Relaxed structures from a DFT study of these cases:
- an O vacancy with added NH near the interface of amorphous HfO2 on amorphous InGa3Zn2O8
- an O vacancy near the interface of amorphous HfO2 on amorphous InGa3Zn2O8

They can include metastable forms and reference structures, such as a clean host or a free molecule. Learned potentials proposed many of the starting structures, and made any amorphous part.

A periodic cell (Ga30HHf40In10NO159Zn20, charge +2), relaxed in r2SCAN:
261
Lattice="11 0 0 0 11 0 0 0 25.96" pbc="T T T"
O 6.287 8.395 0.007
Ga 0.854 4.858 0.197
O 0.62 1.334 0.363
Ga 1.806 9.353 0.54
O 4.509 5.738 0.727
O 4.268 10.98 0.661
O 0.534 8.045 0.829
O 3.441 8.45 0.919
Zn 4.756 1.884 0.97
O 10.261 5.833 0.959
In 9.732 2.426 1.081
O 7.683 9.961 1.332
Zn 7.271 0.848 1.72
O 1.819 5.5 1.696
O 7.169 5.85 1.699
Zn 7.066 7.957 1.782
In 9.776 9.805 1.825
O 1.03 10.358 1.928
Ga 1.395 1.28 2.113
O 6.201 2.6 2.139
Zn 5.698 4.562 2.06
Ga 4.485 9.752 2.093
O 3.147 2.014 2.172
Ga 0.496 6.768 2.283
O 9.022 7.774 2.325
O 0.586 3.019 2.384
O 9.337 0.848 2.466
O 8.889 3.705 2.544
Ga 8.884 5.589 2.509
In 3.458 6.746 2.459
Zn 2.613 3.825 2.697
O 5.218 8.045 2.873
O 5.757 0.027 2.984
O 1.698 7.836 3.19
O 4.237 4.863 3.378
O 3.333 10.147 3.485
Zn 7.537 2.86 3.603
O 10.568 5.785 3.571
Zn 4.058 0.999 3.675
Ga 1.493 9.65 3.721
Ga 0.15 4.052 3.884
O 10.31 9.609 3.997
O 1.159 0.723 4.059
O 8.136 6.023 4.273
In 10.071 0.768 4.491
In 9.058 7.908 4.472
Ga 6.726 10.578 4.455
O 1.883 4.248 4.58
Ga 5.458 7.801 4.72
O 7.092 8.819 4.705
O 8.005 0.892 4.932
O 3.474 6.85 4.875
O 10.218 2.921 5.008
O 6.625 3.493 5.125
Ga 3.468 4.995 5.164
O 3.693 1.921 5.266
Ga 7.211 5.144 5.543
O 1.636 9.337 5.614
O 5.869 6.361 5.758
O 5.861 0.137 5.993
In 1.926 1.137 5.989
Ga 2.75 8 6.084
Zn 5.074 2.837 6.16
O 4.567 8.606 6.386
O 9.723 7.856 6.45
O 10.792 0.279 6.57
Zn 10.985 9.29 6.643
Ga 7.434 1.018 6.736
Ga 10.469 3.301 6.775
O 4.074 4.465 6.87
Ga 4.75 10.288 7.141
O 10.524 5.067 7.221
O 1.106 2.596 7.258
O 7.939 5.136 7.269
O 3.064 10.984 7.445
Zn 5.578 7.135 7.458
O 6.302 2.222 7.572
O 9.099 2.244 7.557
Ga 9.151 6.53 7.579
O 2.064 7.358 7.679
O 8.28 10.674 7.784
Zn 0.985 5.782 8.071
Ga 9.882 0.56 8.207
O 7.358 7.544 8.267
In 7.715 3.518 8.614
O 0.404 9.762 8.664
O 5.771 10.273 8.68
Ga 4.209 4.55 8.782
Ga 7.454 9.319 8.852
Ga 2.203 10.247 8.902
Zn 1.82 2.417 8.953
O 4.539 6.562 9.038
Zn 5.473 1.389 9.173
O 3.79 2.735 9.207
O 10.24 6.851 9.154
Ga 2.804 7.304 9.429
O 6.035 4.526 9.548
O 2.327 5.323 9.478
O 3.458 9.078 9.578
O 2.005 0.663 10.028
O 9.809 0.921 10.044
Ga 10.735 8.622 9.994
O 7.117 2.033 10.077
O 8.948 9.229 10.111
In 6.434 6.517 10.155
O 8.882 4.13 10.398
O 0.862 2.946 10.569
Ga 9.635 5.819 10.609
O 1.351 7.776 10.628
O 6.417 8.66 10.583
Ga 4.866 9.736 10.684
O 4.937 0.558 10.867
Ga 8.208 0.91 11.028
Zn 0.432 0.478 11.097
Ga 1.674 4.487 11.091
In 3.401 1.842 11.232
O 8.228 6.773 11.2
Zn 7.008 3.534 11.414
O 3.45 3.962 11.583
O 0.089 5.329 11.626
Ga 8.026 8.719 11.689
O 0.102 9.613 11.857
In 10.097 3.116 11.981
O 5.572 5.979 12.167
O 7.747 10.612 12.235
O 4.431 9.123 12.395
O 8.117 2.159 12.488
Ga 1.184 8.113 12.505
N 6.402 4.854 12.738
Ga 3.893 5.296 12.684
O 10.87 1.315 12.778
O 2.782 0.881 12.946
O 2.429 6.439 12.867
H 7.255 5.363 12.982
O 1.329 3.703 13.218
Zn 5.835 8.243 13.348
O 10.699 7.347 13.351
O 7.706 8.144 13.395
Zn 10.334 10.437 13.442
O 9.696 4.246 13.731
Zn 3.47 10.172 13.666
Hf 0.316 5.476 13.816
Hf 7.392 0.838 14.091
Hf 1.476 1.91 14.075
O 2.066 8.673 14.134
O 4.253 5.282 14.485
O 5.687 2.152 14.578
Zn 8.975 7.361 14.628
O 8.928 10.706 14.739
Hf 3.193 7.075 14.876
Hf 5.777 4.115 15.042
O 4.96 8.021 15.026
O 0.586 10.964 15.021
O 6.086 10.677 15.228
O 8.405 2.158 15.32
O 1.673 5.709 15.353
O 2.917 2.431 15.465
O 7.414 5.085 15.484
O 0.206 2.406 15.625
O 10.109 5.936 15.555
O 3.316 10.601 15.563
Hf 9.212 4.052 15.806
Hf 9.928 0.908 16.09
Hf 4.561 1.087 16.065
O 7.939 7.899 16.204
Hf 1.469 9.579 16.24
Hf 6.195 8.95 16.518
O 2.642 7.777 16.678
O 10.958 8.125 16.662
O 5.421 4.012 16.964
Hf 1.804 3.076 17.127
O 10.969 4.189 17.098
Hf 0.684 6.241 17.081
O 10.32 10.426 17.442
O 5.474 7.246 17.542
O 5.902 1.255 17.566
O 8.451 4.336 17.662
Hf 6.886 5.72 17.795
Hf 9.168 8.559 17.753
O 7.59 9.858 17.849
O 9.482 1.862 17.859
O 3.491 1.987 17.868
O 2.209 10.161 17.922
O 2.194 4.902 18.001
O 5.019 9.738 18.035
O 1.029 1.823 18.469
Hf 3.672 8.161 18.502
O 8.248 6.929 18.692
Hf 5.279 2.913 18.776
Hf 10.04 3.693 18.916
O 10.74 5.839 18.904
O 1.643 7.595 19.023
Hf 6.413 0.021 19.24
Hf 10.071 0.448 19.236
Hf 2.677 0.594 19.321
O 6.066 4.851 19.361
O 10.135 8.541 19.546
O 3.826 6.522 19.686
O 6.918 2.155 19.758
Hf 1.765 5.688 19.932
O 4.63 0.999 19.972
O 3.247 9.494 20.127
O 8.37 10.865 20.135
O 8.825 4.577 20.238
O 0.779 10.869 20.172
O 0.714 3.945 20.293
O 9.869 2.12 20.427
O 4.22 3.494 20.424
Hf 9.462 6.548 20.462
Hf 0.966 8.848 20.563
O 6.15 9.819 20.946
O 2.358 1.697 21.112
Hf 4.731 5.374 21.186
Hf 7.604 3.293 21.291
O 0.4 6.842 21.275
O 8.062 7.739 21.32
Hf 0.541 2.337 21.542
O 2.647 5.623 21.745
Hf 8.111 9.68 21.825
Hf 4.375 9.095 21.884
O 10.291 9.524 21.944
Hf 4.206 2.063 22.009
O 6.631 4.939 21.956
O 5.301 7.226 22.014
O 2.285 8.472 22.173
O 9.132 5.74 22.45
O 4.212 0.013 22.52
O 6.227 2.169 22.488
O 8.706 2.846 22.922
O 4.238 4.011 22.898
Hf 7.237 6.712 22.943
O 0.467 3.523 23.125
Hf 1.622 6.789 23.094
O 0.434 0.967 23.219
O 7.212 8.734 23.499
O 8.677 10.794 23.51
Hf 10.675 10.184 23.769
Hf 9.638 4.421 23.883
O 3.16 1.752 24.022
O 0.306 8.22 23.971
O 4.284 8.956 24.02
Hf 7.102 2.206 24.402
O 3.099 6.382 24.406
O 0.305 5.811 24.524
O 5.79 5.982 24.455
Hf 3.911 10.893 24.56
O 6.058 0.327 24.684
Hf 1.257 2.213 24.662
O 8.483 6.557 24.721
Hf 4.134 4.496 24.796
O 1.905 10.297 24.941
O 8.016 3.931 25.058
Hf 7.49 9.98 25.165
O 5.417 3.01 25.397
Hf 10.179 7.372 25.408
Hf 4.631 7.474 25.352
O 10.659 3.509 25.523
O 2.32 3.845 25.48
O 9.598 9.427 25.525
Zn 7.185 5.49 25.799
O 8.194 1.278 25.887

A periodic cell (Ga30HHf40In10NO159Zn20), relaxed in r2SCAN:
261
Lattice="11 0 0 0 11 0 0 0 25.96" pbc="T T T"
O 6.311 8.366 0.007
Ga 0.877 4.827 0.207
O 0.633 1.309 0.364
Ga 1.825 9.328 0.552
O 4.521 5.726 0.73
O 4.286 10.976 0.653
O 0.589 7.989 0.792
O 3.47 8.446 0.909
Zn 4.767 1.877 0.991
O 10.279 5.809 0.954
In 9.721 2.437 1.087
O 7.694 9.946 1.337
Zn 7.28 0.845 1.726
O 1.842 5.489 1.692
O 7.185 5.861 1.713
Zn 7.088 7.96 1.799
In 9.784 9.815 1.834
O 1.031 10.342 1.922
Ga 1.397 1.286 2.117
O 6.221 2.613 2.139
Zn 5.718 4.566 2.093
Ga 4.51 9.768 2.092
O 3.154 2.016 2.171
Ga 0.513 6.758 2.275
O 9.057 7.772 2.329
O 0.58 3.026 2.367
O 9.335 0.861 2.465
Ga 8.896 5.598 2.542
In 3.471 6.762 2.467
O 8.885 3.713 2.557
Zn 2.642 3.828 2.7
O 5.237 8.074 2.861
O 5.768 0.055 2.983
O 1.706 7.853 3.156
O 4.244 4.898 3.374
O 3.34 10.164 3.463
Zn 7.548 2.857 3.641
O 10.59 5.786 3.564
Zn 4.047 1.005 3.71
Ga 1.5 9.665 3.723
Ga 0.168 4.057 3.881
O 1.175 0.763 4.043
O 10.303 9.648 3.978
O 8.167 6.054 4.291
In 10.086 0.804 4.499
In 9.066 7.951 4.49
Ga 6.748 10.661 4.473
O 1.901 4.255 4.555
Ga 5.458 7.888 4.715
O 7.109 8.895 4.68
O 8.019 0.996 4.923
O 3.468 6.899 4.866
O 10.238 2.968 5.032
O 6.588 3.569 5.098
Ga 3.462 5.05 5.156
O 3.683 1.985 5.261
Ga 7.211 5.193 5.566
O 1.621 9.341 5.577
O 5.896 6.448 5.729
O 5.87 0.266 5.968
In 1.894 1.276 6.009
Ga 2.754 8.039 6.103
Zn 5.058 2.905 6.19
O 4.567 8.71 6.318
O 9.741 7.919 6.448
O 10.819 0.344 6.53
Zn 0.025 9.331 6.679
Ga 7.475 1.136 6.765
Ga 10.425 3.418 6.806
O 4.066 4.543 6.827
Ga 4.727 10.4 7.09
O 1.037 2.667 7.318
O 7.935 5.192 7.283
O 10.517 5.173 7.268
O 3.022 0.045 7.382
Zn 5.644 7.248 7.424
O 6.321 2.335 7.579
O 9.083 2.326 7.576
Ga 9.094 6.642 7.613
O 1.996 7.481 7.679
O 8.328 10.773 7.774
Ga 9.955 0.636 8.205
O 7.403 7.672 8.204
Zn 0.892 5.923 8.255
O 5.783 10.406 8.578
In 7.682 3.621 8.726
O 0.368 9.893 8.653
Ga 4.186 4.703 8.757
Ga 7.432 9.435 8.834
O 4.51 6.701 8.882
Ga 2.186 10.406 8.904
Zn 1.748 2.702 9.032
O 3.753 2.904 9.11
Zn 5.53 1.495 9.16
O 10.17 6.95 9.198
Ga 2.809 7.438 9.414
O 5.978 4.662 9.506
O 3.439 9.217 9.545
O 2.321 5.524 9.557
O 1.985 0.844 9.989
O 9.952 1.029 10.039
Ga 10.683 8.76 10.01
O 7.2 2.05 10.113
O 8.9 9.403 10.142
In 6.294 6.634 10.197
O 8.814 4.187 10.497
O 6.374 8.823 10.464
O 1.31 7.917 10.573
O 4.845 0.703 10.737
O 1.067 3.235 10.736
Ga 9.514 5.902 10.66
Ga 4.835 9.89 10.667
Ga 8.333 0.885 10.974
Zn 0.543 0.55 11.179
In 3.437 2.12 11.152
O 8.127 6.915 11.167
Ga 1.816 4.905 11.381
O 3.504 4.15 11.619
Zn 7.226 3.398 11.72
O 10.946 5.426 11.671
Ga 7.88 8.834 11.686
O 0.072 9.694 11.824
O 5.138 6.617 11.922
In 10.308 3.159 12.019
O 7.563 10.709 12.175
O 4.434 9.369 12.375
O 8.517 2.01 12.486
Ga 4.867 4.943 12.542
Ga 1.133 8.145 12.47
O 2.045 6.426 12.784
O 2.956 1.134 12.906
O 0.146 1.333 12.925
N 6.062 3.678 13.149
Zn 5.632 8.068 13.171
O 1.242 3.848 13.305
O 10.578 7.538 13.408
O 7.545 8.251 13.383
Zn 10.339 10.506 13.424
Zn 3.404 10.335 13.569
O 9.639 4.26 13.757
Hf 0.168 5.614 13.821
Hf 7.375 0.908 14.028
O 2.116 8.701 14.037
Hf 1.755 2.142 14.09
O 4.196 5.28 14.327
Zn 9.024 7.771 14.527
Hf 3.121 6.92 14.631
O 8.819 10.732 14.661
H 7.093 5.673 14.778
O 5.67 1.752 14.976
O 4.902 7.874 14.96
Hf 5.219 3.711 15.09
O 0.239 10.486 15.144
O 6.165 10.411 15.247
O 8.526 2.166 15.297
O 1.583 5.729 15.298
O 3.032 10.851 15.41
O 3.152 2.927 15.454
O 7.093 5.051 15.52
O 10.016 5.974 15.591
Hf 9.082 4.117 15.746
O 0.655 1.928 15.786
Hf 9.932 0.81 16.068
Hf 1.561 9.438 16.122
O 8.024 7.872 16.154
Hf 4.74 0.499 16.306
Hf 6.179 8.702 16.363
O 2.647 7.638 16.578
O 10.951 8.108 16.788
O 10.922 4.032 16.924
Hf 0.629 6.204 17.021
O 5.47 3.92 17.125
Hf 1.876 2.963 17.157
O 4.724 9.708 17.482
O 9.887 10.398 17.544
O 8.386 4.294 17.627
O 5.45 7.149 17.601
O 6.043 1.116 17.739
O 3.516 1.784 17.846
Hf 9.073 8.478 17.824
O 9.565 1.86 17.852
Hf 6.762 5.566 17.889
O 2.098 10.101 17.888
O 2.128 4.811 17.979
O 7.319 9.548 18.052
Hf 3.636 8.051 18.396
O 1.055 1.765 18.622
O 8.184 6.806 18.72
Hf 5.289 2.768 18.829
Hf 10.049 3.65 18.843
O 10.725 5.737 18.848
O 1.653 7.52 19.012
Hf 10.156 0.472 19.233
Hf 2.684 0.469 19.328
Hf 6.559 10.982 19.373
O 6.072 4.716 19.509
O 3.813 6.391 19.645
O 10.109 8.382 19.592
O 6.965 2.083 19.857
Hf 1.776 5.618 19.898
O 4.661 0.902 20.008
O 3.414 9.399 20.02
O 8.816 4.495 20.185
O 0.806 10.733 20.181
O 8.469 10.806 20.175
O 0.708 3.91 20.294
O 4.17 3.399 20.431
Hf 9.447 6.447 20.433
O 9.861 2.101 20.464
Hf 0.914 8.733 20.541
O 6.217 9.764 21.025
O 2.36 1.588 21.138
Hf 4.72 5.288 21.189
Hf 7.645 3.265 21.329
O 0.395 6.74 21.272
O 8.088 7.657 21.347
Hf 0.565 2.322 21.528
O 2.647 5.552 21.734
Hf 4.4 9.023 21.852
Hf 8.182 9.596 21.863
Hf 4.208 1.987 22.013
O 6.62 4.872 22.021
O 5.312 7.159 21.996
O 10.325 9.44 21.974
O 2.308 8.401 22.1
O 9.118 5.616 22.419
O 6.226 2.123 22.514
O 4.208 10.937 22.514
O 4.231 3.953 22.907
Hf 7.252 6.638 22.944
O 8.699 2.794 22.987
O 0.472 3.482 23.132
Hf 1.645 6.73 23.072
O 0.444 0.929 23.225
O 7.276 8.663 23.532
O 8.724 10.736 23.527
Hf 10.725 10.14 23.786
Hf 9.639 4.386 23.918
O 3.173 1.69 24.026
O 0.351 8.172 23.971
O 4.297 8.896 24.006
Hf 7.1 2.171 24.417
O 3.126 6.344 24.39
O 0.331 5.766 24.517
O 5.816 5.945 24.473
Hf 3.929 10.834 24.551
O 6.074 0.273 24.67
Hf 1.271 2.175 24.659
O 8.538 6.453 24.697
Hf 4.148 4.466 24.796
O 1.913 10.254 24.938
O 8.039 3.873 25.129
Hf 7.519 9.951 25.172
O 5.42 2.978 25.4
Hf 10.212 7.333 25.404
Hf 4.655 7.439 25.362
O 10.685 3.478 25.534
O 2.341 3.809 25.481
O 9.634 9.384 25.541
Zn 7.21 5.455 25.822
O 8.2 1.225 25.888

A periodic cell (Ga30HHf40In10NO159Zn20, charge +2), relaxed in r2SCAN:
261
Lattice="11 0 0 0 11 0 0 0 25.96" pbc="T T T"
Ga 0.861 4.851 0.185
O 0.633 1.341 0.379
Ga 1.814 9.37 0.545
O 4.286 10.981 0.648
O 4.513 5.735 0.705
O 0.527 8.068 0.81
O 10.27 5.842 0.94
O 3.449 8.455 0.904
Zn 4.764 1.884 0.974
In 9.742 2.43 1.091
O 7.692 9.96 1.308
Zn 7.281 0.848 1.714
O 1.83 5.507 1.675
O 7.18 5.862 1.691
Zn 7.074 7.967 1.782
In 9.787 9.807 1.826
O 1.04 10.367 1.941
Ga 1.408 1.29 2.132
O 6.212 2.615 2.126
Zn 5.708 4.573 2.054
Ga 4.501 9.767 2.092
O 3.161 2.023 2.177
Ga 0.506 6.778 2.262
O 9.031 7.787 2.331
O 0.595 3.029 2.392
O 9.339 0.849 2.468
O 8.891 3.713 2.546
Ga 8.893 5.598 2.514
In 3.469 6.76 2.453
Zn 2.633 3.838 2.7
O 5.231 8.063 2.867
O 5.776 0.046 2.99
O 1.712 7.848 3.163
O 4.251 4.892 3.371
O 3.347 10.162 3.481
Zn 7.533 2.87 3.606
O 10.584 5.795 3.554
Zn 4.063 1.009 3.698
Ga 1.511 9.656 3.737
Ga 0.175 4.072 3.892
O 10.32 9.629 4.003
O 1.181 0.746 4.077
O 8.155 6.037 4.272
In 10.088 0.79 4.5
In 9.065 7.928 4.483
Ga 6.743 10.615 4.474
O 1.91 4.269 4.58
Ga 5.46 7.83 4.725
O 7.1 8.85 4.707
O 8.024 0.932 4.945
O 3.496 6.88 4.879
O 10.257 2.951 5.033
O 6.633 3.517 5.13
Ga 3.492 5.026 5.17
O 3.704 1.977 5.264
Ga 7.23 5.165 5.552
O 1.646 9.316 5.615
O 5.896 6.394 5.761
O 5.879 0.19 6.005
In 1.929 1.236 6.015
Ga 2.777 8.009 6.118
Zn 5.09 2.866 6.185
O 4.589 8.645 6.39
O 9.749 7.875 6.453
O 10.827 0.324 6.572
Zn 10.998 9.323 6.64
Ga 7.457 1.073 6.761
Ga 10.471 3.361 6.801
O 4.089 4.502 6.879
Ga 4.763 10.332 7.149
O 1.095 2.646 7.333
O 10.56 5.107 7.297
O 7.975 5.151 7.267
O 3.076 0.037 7.419
Zn 5.671 7.192 7.463
O 6.311 2.264 7.61
O 9.108 2.283 7.572
Ga 9.151 6.578 7.609
O 2.099 7.362 7.712
O 8.312 10.734 7.801
Ga 9.929 0.604 8.222
Zn 0.99 5.839 8.207
O 7.431 7.583 8.263
In 7.736 3.56 8.656
O 0.405 9.793 8.653
O 5.787 10.315 8.682
Ga 4.268 4.642 8.785
Ga 7.478 9.361 8.847
Ga 2.194 10.343 8.88
O 4.606 6.65 9.017
Zn 1.768 2.64 9.052
Zn 5.462 1.481 9.226
O 10.272 6.867 9.189
O 3.796 2.876 9.279
Ga 2.87 7.383 9.447
O 6.071 4.58 9.569
O 2.443 5.428 9.609
O 3.445 9.169 9.562
O 1.92 0.768 9.968
Ga 10.739 8.647 9.982
O 9.899 1.025 10.065
O 7.127 2.08 10.13
O 8.965 9.288 10.085
In 6.402 6.547 10.267
O 8.935 4.114 10.425
Ga 9.652 5.811 10.633
O 1.366 7.799 10.631
O 6.457 8.731 10.558
Ga 4.884 9.797 10.653
O 1.178 3.137 10.823
O 4.864 0.619 10.862
Ga 8.29 1 11.029
Zn 0.475 0.402 11.157
In 3.306 1.941 11.229
O 8.276 6.821 11.195
Ga 1.948 4.819 11.342
Zn 7.023 3.596 11.496
O 0.053 5.279 11.704
Ga 8.043 8.746 11.663
O 0.024 9.575 11.834
In 10.267 3.137 12.015
O 3.47 3.845 12.122
O 5.649 6.077 12.245
O 4.483 9.064 12.325
O 7.968 10.662 12.257
O 8.141 2.194 12.533
Ga 1.111 8.073 12.49
O 2.708 0.747 12.81
O 10.862 1.257 12.84
N 6.468 4.977 12.805
O 2.129 6.219 12.854
H 7.374 5.429 12.961
Zn 5.789 7.878 13.186
Zn 10.006 10.345 13.339
O 10.604 7.413 13.412
O 7.668 8.234 13.377
Zn 3.55 10.116 13.563
O 1.176 3.505 13.65
O 9.633 4.246 13.757
Hf 0.206 5.527 13.848
Ga 2.949 3.945 13.896
O 2.102 8.635 14.025
Hf 7.395 0.916 14.069
Hf 1.446 1.359 14.217
O 5.737 2.209 14.561
O 4.162 5.169 14.574
Zn 8.938 7.462 14.592
Hf 3.186 6.991 14.688
O 8.755 10.689 14.835
O 4.93 7.954 14.933
O 0.333 10.669 14.908
Hf 5.825 4.186 14.967
O 5.931 10.701 15.156
O 8.459 2.196 15.336
O 3.042 2.607 15.256
O 1.661 5.669 15.336
O 3.001 10.916 15.335
O 7.385 5.216 15.559
O 10.072 5.986 15.591
Hf 9.121 4.14 15.809
O 0.509 1.923 15.945
Hf 4.603 1.105 16
Hf 1.459 9.467 16.147
Hf 9.841 0.829 16.165
O 7.924 7.915 16.173
Hf 6.148 8.925 16.411
O 2.67 7.757 16.543
O 10.947 8.124 16.683
O 5.468 3.986 16.927
O 10.931 4.091 16.965
Hf 1.802 3.025 17.142
Hf 0.663 6.218 17.066
O 5.921 1.254 17.51
O 5.467 7.251 17.511
O 10.152 10.389 17.523
O 3.473 1.91 17.731
O 8.424 4.299 17.689
Hf 6.849 5.695 17.782
Hf 9.103 8.528 17.756
O 4.894 9.761 17.838
O 7.474 9.784 17.844
O 2.115 10.183 17.809
O 9.476 1.822 17.919
O 2.14 4.863 17.982
Hf 3.656 8.117 18.42
O 1.065 1.934 18.629
Hf 5.276 2.896 18.739
O 8.214 6.888 18.684
O 10.714 5.772 18.845
Hf 10.051 3.653 18.896
O 1.626 7.545 18.93
Hf 6.369 10.993 19.192
Hf 10.025 0.417 19.307
Hf 2.645 0.558 19.272
O 6.03 4.817 19.349
O 10.116 8.464 19.532
O 3.811 6.493 19.64
O 6.889 2.124 19.736
O 4.594 0.968 19.889
Hf 1.76 5.662 19.914
O 3.225 9.453 20.038
O 0.777 10.812 20.129
O 8.307 10.83 20.113
O 8.826 4.531 20.221
O 0.68 3.969 20.334
O 4.183 3.459 20.381
Hf 9.448 6.504 20.444
O 9.848 2.101 20.47
Hf 0.953 8.8 20.502
O 6.104 9.767 20.875
O 2.357 1.634 21.11
Hf 4.727 5.343 21.154
O 0.401 6.811 21.229
Hf 7.607 3.25 21.28
O 8.049 7.7 21.299
Hf 0.559 2.333 21.532
O 2.649 5.611 21.72
Hf 4.346 9.061 21.846
Hf 8.066 9.638 21.804
O 6.631 4.908 21.928
O 10.253 9.52 21.89
Hf 4.194 2.04 21.99
O 5.283 7.195 21.98
O 2.273 8.45 22.114
O 9.131 5.715 22.434
O 6.221 2.141 22.466
O 4.217 10.983 22.485
O 8.693 2.827 22.927
O 4.236 3.99 22.869
Hf 7.226 6.678 22.929
O 0.474 3.499 23.127
Hf 1.623 6.772 23.072
O 0.418 0.952 23.211
O 7.177 8.709 23.469
O 8.65 10.767 23.473
Hf 10.643 10.169 23.721
Hf 9.64 4.402 23.876
O 0.305 8.215 23.926
O 3.164 1.732 23.99
O 4.271 8.934 23.988
Hf 7.1 2.199 24.395
O 5.789 5.971 24.434
O 3.096 6.372 24.381
O 0.309 5.803 24.502
Hf 3.922 10.875 24.538
O 6.062 0.312 24.663
Hf 1.263 2.185 24.662
O 8.484 6.565 24.7
Hf 4.137 4.484 24.774
O 1.922 10.306 24.942
O 8.008 3.939 25.041
Hf 7.485 9.96 25.147
Hf 4.627 7.466 25.342
O 5.41 2.998 25.378
Hf 10.188 7.37 25.384
O 10.662 3.501 25.518
O 2.324 3.831 25.458
O 9.592 9.42 25.486
Zn 7.192 5.501 25.792
O 8.197 1.284 25.875
O 6.287 8.383 25.952
